Relaxed crystal structures

Sr2Pd3Sn5 (Ibam), relaxed in r2SCAN:
{"group": "Ibam", "cell": {"a": 11.294, "b": 13.01, "c": 6.581}, "sites": [["Sr", "8j", 0.2351, 0.3611, 0], ["Pd", "4a", 0, 0, 0.25], ["Pd", "8j", 0.1127, 0.6353, 0], ["Sn", "4b", 0.5, 0, 0.25], ["Sn", "8g", 0, 0.2314, 0.25], ["Sn", "8j", 0.1578, 0.0952, 0]]}

Sr2Au15Sn2 (R-3m), relaxed in r2SCAN:
{"group": "R-3m", "cell": {"a": 9.868, "c": 13.921}, "sites": [["Sr", "6c", 0, 0, 0.35], ["Sn", "6c", 0, 0, 0.1012], ["Au", "9d", 0.5, 0, 0.5], ["Au", "18f", 0.3303, 0, 0], ["Au", "18h", 0.1636, 0.8364, 0.4978]]}

Sr4PdCu3 (P-6m2), relaxed in r2SCAN:
{"group": "P-6m2", "cell": {"a": 4.34, "c": 15.592}, "sites": [["Cu", "1a", 0, 0, 0], ["Pd", "1e", "2/3", "1/3", 0], ["Sr", "2h", "1/3", "2/3", 0.1264], ["Cu", "1b", 0, 0, 0.5], ["Cu", "1d", "1/3", "2/3", 0.5], ["Sr", "2i", "2/3", "1/3", 0.3736]]}

Sr2Pd2Zn15 (R-3m), relaxed in r2SCAN:
{"group": "R-3m", "cell": {"a": 9.092, "c": 13.072}, "sites": [["Sr", "6c", 0, 0, 0.3414], ["Pd", "6c", 0, 0, 0.1073], ["Zn", "9d", 0.5, 0, 0.5], ["Zn", "18f", 0.2824, 0, 0], ["Zn", "18h", 0.1678, 0.8322, 0.4883]]}

Sr2Pd2Ag15 (R-3m), relaxed in r2SCAN:
{"group": "R-3m", "cell": {"a": 9.616, "c": 13.976}, "sites": [["Sr", "6c", 0, 0, 0.3316], ["Pd", "6c", 0, 0, 0.0991], ["Ag", "9d", 0.5, 0, 0.5], ["Ag", "18f", 0.2923, 0, 0], ["Ag", "18h", 0.1668, 0.8332, 0.4849]]}
